Relaxed point defects in CdGa32Al3N36 (P3)

Each is one defect in a periodic cell, named by the atoms that it adds and removes. Nearby atoms may have rearranged, and its site needn't be the most stable one. Unless it was free, the lattice is the bulk crystal's, which may come from another functional.

One N vacancy (Al3CdGa32N35), relaxed in r2SCAN:
71
Lattice="4.7794 8.2782 0 4.7794 -8.2782 0 0 -16.5564 -10.3767" pbc="T T T"
Cd 4.779 -8.278 -9.974
N 3.187 -16.553 -8.478
N 7.963 -13.798 -8.478
N 3.189 -11.04 -8.478
N 4.779 -19.316 -8.437
N 6.375 -16.551 -8.431
N 1.597 -13.802 -8.431
N 4.779 -13.797 -8.434
N 6.366 -11.038 -8.431
Ga 4.776 -17.48 -7.796
Ga 3.192 -14.721 -7.797
Ga 6.373 -14.71 -7.797
Ga 1.591 -11.953 -7.796
Ga 4.773 -11.96 -7.797
Ga 7.97 -11.958 -7.796
Ga 3.152 -9.225 -7.789
Ga 6.413 -9.214 -7.789
Ga 4.773 -6.396 -7.789
N 3.194 -9.195 -5.851
N 6.366 -9.192 -5.851
N 4.778 -6.447 -5.851
N 4.779 -17.477 -5.841
N 3.188 -14.718 -5.843
N 6.373 -14.715 -5.843
N 1.593 -11.956 -5.841
N 4.778 -11.958 -5.843
N 7.967 -11.958 -5.841
Ga 4.779 -13.797 -5.188
Ga 3.189 -11.043 -5.189
Ga 6.369 -11.043 -5.188
Ga 1.59 -8.273 -5.188
Ga 4.779 -8.278 -5.17
Ga 7.969 -8.273 -5.189
Ga 3.18 -5.518 -5.189
Ga 6.379 -5.519 -5.188
Ga 4.779 -2.759 -5.184
N 4.779 -8.278 -3.224
N 3.189 -5.521 -3.25
N 6.372 -5.521 -3.238
N 1.592 -2.758 -3.238
N 4.779 -2.759 -3.229
N 7.966 -2.756 -3.25
N 3.183 -0.001 -3.25
N 6.375 0.001 -3.238
N 4.779 2.759 -3.232
Ga 4.774 -11.952 -2.59
Ga 3.19 -9.199 -2.554
Ga 6.372 -9.194 -2.554
Ga 1.6 -6.437 -2.59
Ga 4.777 -6.441 -2.554
Ga 7.964 -6.446 -2.59
Ga 3.184 -3.685 -2.587
Ga 6.379 -3.678 -2.587
Ga 4.775 -0.915 -2.587
N 4.745 -6.302 -0.639
N 3.183 -3.721 -0.629
N 6.411 -3.661 -0.629
N 1.728 -0.958 -0.639
N 7.865 -1.018 -0.639
N 4.745 -0.896 -0.629
N 3.189 1.795 -0.628
N 6.41 1.865 -0.628
N 4.739 4.619 -0.628
Al 3.191 -5.507 -0.026
Ga 6.369 -5.511 -0.03
Ga 1.601 -2.76 -0.03
Ga 4.779 -2.759 -0.03
Al 7.953 -2.761 -0.026
Al 3.194 -0.01 -0.026
Ga 6.368 -0.007 -0.03
Ga 4.779 2.759 -0.022
